Relaxed surfaces of EuHg7Zn8Se8S8 (R3m)

Miller indices refer to the conventional cell with roughly a = 8.2 Å, c = 40.3 Å. A slab's termination, or an adsorbate's site, needn't be the most stable one. Unless it was free, the lattice is the bulk crystal's, which may come from another functional.

A (11-20) slab (3 Eu, 21 Hg, 24 S, 24 Se and 24 Zn atoms, net moment 20.7 μB), relaxed in r2SCAN+rVV10 with the first 32 atoms held:
96
Lattice="14.1268 0 0 4.7089 13.5422 0 0 0 25.7554" pbc="T T F"
S 11.772 1.006 11.808
S 4.593 1.09 11.808
Zn 11.772 3.334 11.808
Zn 4.684 3.394 11.808
Se 9.42 4.132 11.808
Se 2.354 4.18 11.808
Hg 9.414 6.776 11.808
Hg 16.481 6.78 11.808
S 14.141 7.728 11.808
S 7.063 7.777 11.808
Zn 14.147 10.027 11.808
Zn 7.063 10.091 11.808
Se 11.772 10.642 11.808
Se 4.702 10.878 11.808
Hg 4.703 13.526 11.808
Eu 11.772 13.509 11.808
S 1.235 1.09 13.747
Zn 1.19 3.394 13.825
Se 5.885 4.132 13.849
Se 12.948 4.132 13.845
Hg 5.888 6.776 13.844
S 3.525 7.728 13.835
Zn 3.521 10.027 13.829
Se 15.307 10.878 13.841
Hg 15.307 13.526 13.842
S 8.298 1.09 13.947
Zn 8.253 3.394 13.869
Hg 12.951 6.776 13.85
S 10.588 7.728 13.859
Zn 10.585 10.027 13.865
Se 8.244 10.878 13.853
Hg 8.243 13.526 13.852
Eu 0.361 0.276 7.322
S 11.848 1.122 7.455
S 6.967 7.78 7.502
S 14.051 7.819 7.535
S 4.553 0.998 7.553
Se 9.36 4.072 7.632
Se 2.281 4.057 7.707
Se 11.711 10.833 7.685
Se 4.719 10.953 7.718
Hg 9.01 6.545 8.117
Hg 16.109 6.588 8.189
Hg 11.383 13.348 8.169
Zn 4.407 3.121 8.326
Zn 11.485 3.193 8.251
Zn 6.749 9.884 8.272
Zn 13.849 9.936 8.31
Hg 10.858 0.129 9.52
S 8.364 1.023 9.609
Hg 5.9 6.9 9.639
Hg 12.959 6.897 9.642
Hg 3.491 0.061 9.719
Zn 8.294 3.336 9.702
S 10.557 7.73 9.724
Zn 10.61 10.038 9.715
Zn 3.57 10.165 9.691
S 1.145 1.057 9.813
Zn 1.195 3.366 9.796
Se 5.933 4.191 9.828
Se 12.978 4.212 9.841
S 3.525 7.821 9.76
Se 8.284 10.927 9.828
Se 15.352 10.987 9.849
Se 2.435 4.233 15.783
Se 9.466 4.246 15.847
Se 4.738 10.771 15.832
Se 11.829 10.993 15.784
S 4.713 1.017 15.884
S 11.665 1.075 15.919
Zn 4.755 3.34 15.92
Zn 11.793 3.39 15.925
S 7.077 7.75 15.906
S 14.122 7.793 15.886
Zn 7.109 10.061 15.929
Zn 14.153 10.109 15.911
Hg 16.511 6.91 16.019
Eu 0.092 0.123 16.101
Hg 7.093 0.143 16.07
Hg 9.476 6.913 16.065
Zn 10.35 9.957 17.349
Zn 7.988 3.144 17.371
Zn 15.142 3.271 17.438
Zn 17.354 9.795 17.393
Hg 5.522 6.54 17.494
Hg 12.582 6.583 17.516
Hg 14.901 13.294 17.525
Hg 7.916 13.386 17.598
Se 5.851 4.039 17.979
Se 12.949 4.092 17.967
Se 15.253 10.799 17.981
Se 8.216 10.86 17.96
S 8.176 1.038 18.178
S 3.438 7.702 18.19
S 10.557 7.86 18.155
S 1.313 1.245 18.358

A (01-18) slab (3 Eu, 21 Hg, 24 S, 24 Se and 24 Zn atoms, net moment 20.8 μB), relaxed in r2SCAN+rVV10 with the first 32 atoms held:
96
Lattice="8.1561 0 0 0 23.1986 0 0 0 26.1509" pbc="T T F"
Zn 0 0.135 11.853
Zn 4.078 0.156 11.917
Se 2.033 1.573 11.867
Se 6.123 1.573 11.867
Eu 4.078 5.974 11.943
Zn 4.078 11.763 11.929
Se 2.041 13.184 11.89
Se 6.115 13.184 11.89
Hg 0 5.979 11.96
Zn 0 11.778 11.992
Hg 0 17.593 11.977
Hg 4.078 17.598 11.978
S 1.939 7.633 12.135
S 6.217 7.633 12.135
S 2.051 19.102 12.064
S 6.105 19.102 12.064
Se 0 21.764 13.739
Se 4.078 10.319 13.95
Zn 2.057 20.441 13.933
Zn 6.099 20.441 13.933
Se 4.078 21.896 13.934
Hg 2.034 3.119 14.017
Hg 6.122 3.119 14.017
Zn 2.017 8.941 14.032
Zn 6.139 8.941 14.032
Se 0 10.345 13.99
Hg 2.036 14.73 14.035
Hg 6.12 14.73 14.035
S 4.078 16.251 14.114
S 0 4.669 14.162
S 0 16.268 14.161
S 4.078 4.624 14.298
Eu 0 11.168 7.584
S 2.013 1.849 7.73
S 6.143 1.849 7.73
Se 2.06 18.854 7.718
Se 6.096 18.854 7.718
Se 1.998 7.536 7.78
Se 6.158 7.536 7.78
S 1.777 13.326 7.818
S 6.38 13.326 7.818
Hg 4.078 12.88 7.89
Zn 4.078 6.428 8.281
Hg 0 0.581 8.356
Hg 4.078 0.66 8.38
Zn 0 6.382 8.446
Zn 0 17.828 8.391
Zn 4.078 17.756 8.434
Se 4.078 4.369 9.538
Zn 2.036 2.978 9.74
Zn 6.12 2.978 9.74
Se 0 4.42 9.84
Zn 1.966 14.502 9.818
Zn 6.19 14.502 9.818
Hg 2.06 20.397 9.837
Hg 6.096 20.397 9.837
S 4.078 10.647 9.894
Se 4.078 15.868 9.892
Se 0 15.973 9.901
Hg 2.164 9.042 10.035
Hg 5.992 9.042 10.035
S 0 21.946 9.984
S 4.078 21.995 10.028
S 0 10.416 10.163
Se 2.038 7.4 15.947
Se 6.118 7.4 15.947
Se 2.047 18.966 15.892
Se 6.109 18.966 15.892
Zn 4.078 17.554 16.043
Zn 0 6.002 16.096
Zn 0 17.581 16.079
S 2.103 1.787 16.231
S 6.053 1.787 16.231
Zn 4.078 6.015 16.184
S 2.04 13.325 16.179
S 6.117 13.325 16.179
Eu 0 0.013 16.344
Hg 4.078 0.101 16.27
Hg 0 11.761 16.293
Hg 4.078 11.762 16.267
Zn 2.038 15.167 17.504
Zn 6.118 15.167 17.504
Zn 2.089 3.632 17.555
Zn 6.068 3.632 17.555
Hg 2.029 9.281 17.733
Hg 6.127 9.281 17.733
Hg 2.022 20.72 17.809
Hg 6.134 20.72 17.809
Se 0 4.689 18.128
Se 0 16.281 18.12
Se 4.078 16.285 18.102
Se 4.078 4.765 18.256
S 4.078 10.467 18.44
S 4.078 21.978 18.421
S 0 10.474 18.474
S 0 21.746 18.755

A (01-15) slab (2 Eu, 14 Hg, 16 S, 16 Se and 16 Zn atoms, net moment 13.7 μB), relaxed in r2SCAN+rVV10 with the first 32 atoms held:
64
Lattice="8.1561 0 0 4.078 17.9438 0 0 0 25.0847" pbc="T T F"
S 2.027 3.511 10.411
S 6.129 3.511 10.411
S 4.078 12.525 10.438
S 8.156 12.512 10.581
Hg 4.078 2.022 10.673
Hg 8.156 2.028 10.673
Hg 6.112 10.982 10.654
Hg 10.2 10.982 10.654
Se 4.078 6.487 11.429
Se 8.156 6.66 11.589
Se 6.115 15.655 11.601
Se 10.197 15.655 11.601
Zn 2.021 5.244 11.922
Zn 6.135 5.244 11.922
Zn 4.078 14.281 11.966
Zn 8.156 14.31 12.024
S 4.078 1.235 13.103
S 8.156 1.207 13.061
S 6.217 10.309 13.115
S 10.095 10.309 13.115
Eu 4.078 8.65 13.31
Hg 8.156 8.659 13.325
Hg 6.12 17.652 13.334
Hg 10.192 17.652 13.334
Se 2.033 4.35 14.247
Se 6.123 4.35 14.247
Se 4.078 13.34 14.264
Se 8.156 13.375 14.297
Zn 8.156 2.947 14.564
Zn 4.078 2.982 14.622
Zn 6.139 12.018 14.661
Zn 10.173 12.018 14.661
S 4.078 6.116 7.516
S 8.156 6.108 7.634
Eu 8.156 12.798 7.907
S 6.367 14.874 7.858
S 9.945 14.874 7.858
Hg 4.078 14.423 8.075
Hg 2.071 5.081 8.45
Hg 6.085 5.081 8.45
Se 4.078 0.164 8.895
Se 6.134 9.127 8.876
Se 10.178 9.127 8.876
Se 8.156 0.036 8.97
Zn 4.078 7.802 9.128
Zn 8.156 7.812 9.208
Zn 6.183 16.768 9.266
Zn 10.129 16.768 9.266
Hg 2.017 6.544 15.522
Hg 6.139 6.544 15.522
Hg 4.078 15.533 15.507
Hg 8.156 15.58 15.527
S 6.105 16.897 16.024
S 10.207 16.897 16.024
S 4.078 7.891 16.098
S 8.156 7.904 16.064
Zn 2.036 1.131 16.669
Zn 6.12 1.131 16.669
Zn 4.078 10.094 16.724
Zn 8.156 10.091 16.698
Se 8.156 2.331 16.944
Se 4.078 2.318 16.98
Se 6.121 11.293 17.006
Se 10.192 11.293 17.006

A (11-23) slab (3 Eu, 21 Hg, 24 S, 24 Se and 24 Zn atoms, net moment 20.7 μB), relaxed in r2SCAN+rVV10 with the first 32 atoms held:
96
Lattice="14.1268 0 0 -2.3545 14.1429 0 0 0 26.4369" pbc="T T F"
Hg 2.351 6.488 11.646
Hg 9.418 6.492 11.647
Hg 1.18 13.54 11.635
Hg 8.243 13.538 11.644
S 8.298 0.485 11.863
S 0 7.446 11.934
S 7.077 7.4 11.92
S 1.235 0.427 12.055
Zn 1.19 2.656 12.644
Zn 8.253 2.668 12.602
Zn 7.084 9.601 12.583
Zn 0 9.662 12.602
Se 5.885 3.369 12.834
Se 12.948 3.368 12.838
Se 4.709 10.19 12.76
Se 11.766 10.416 12.828
Hg 5.888 5.899 13.601
Hg 12.951 5.901 13.595
Eu 4.709 12.935 13.587
Hg 11.767 12.951 13.592
S 3.525 6.808 13.884
S 10.588 6.815 13.861
S 9.418 13.931 13.887
S 2.239 14.011 13.911
Zn 10.585 9.018 14.519
Zn 11.772 2.017 14.558
Zn 4.684 2.074 14.575
Zn 3.521 9.008 14.553
Se 2.354 2.827 14.802
Se 9.42 2.781 14.788
Se 1.181 9.826 14.786
Se 8.244 9.829 14.775
S 1.21 1.867 7.52
S 8.028 1.507 7.742
S -0.205 8.535 7.681
S 6.863 8.577 7.742
Hg 3.273 1.388 8.492
Hg 1.916 8.16 8.519
Hg 10.166 1.196 8.574
Hg 9.002 8.243 8.582
Se 5.698 4.425 8.735
Se 11.509 11.313 8.659
Se 4.518 11.49 8.746
Se 12.774 4.485 8.752
Zn 0.781 3.518 9.041
Zn -0.514 10.351 9.041
Zn 7.774 3.338 9.087
Zn 6.602 10.408 9.084
Eu -2.002 14.012 9.474
Hg -0.941 6.829 9.691
Hg 6.159 6.76 9.687
Hg 4.962 13.814 9.691
S 3.727 7.964 9.949
S 4.957 0.978 10.046
S 11.998 1.022 9.99
S 10.791 7.985 10.045
Zn 3.558 10.234 10.648
Zn 4.781 3.279 10.699
Zn 11.843 3.31 10.698
Zn 10.66 10.293 10.69
Se 2.343 3.945 10.839
Se 9.392 3.95 10.786
Se 1.123 10.975 10.761
Se 8.2 10.984 10.796
Hg 1.2 12.328 15.535
Hg 9.313 5.256 15.73
S -1.148 13.258 15.741
Hg 2.254 5.308 15.76
S 6.941 6.179 15.898
S -0.102 6.251 15.86
S 6.278 13.164 15.85
Zn 7.045 8.483 16.358
Zn 1.285 1.319 16.514
Zn 8.63 1.184 16.635
Se 13.043 2.125 16.638
Zn -0.108 8.46 16.62
Se 11.789 9.479 16.623
Se 5.917 2.186 16.705
Se 4.706 9.356 16.654
Hg 4.423 12.141 16.989
Hg 12.416 4.564 17.103
Hg 5.209 4.657 17.173
Zn 10.363 7.895 17.678
Zn 4.282 0.787 17.824
Zn 2.983 8.125 17.85
S 2.253 12.654 17.922
S 10.441 5.673 17.974
S 3.257 5.832 18.031
Zn 11.56 0.633 18.098
Eu -0.814 12.104 18.249
Hg 9.22 11.055 18.327
Se 8.257 8.781 18.508
Se 0.982 9.097 18.611
S 10.507 12.995 18.601
Se 2.149 1.071 18.724
Se 9.604 1.694 18.675
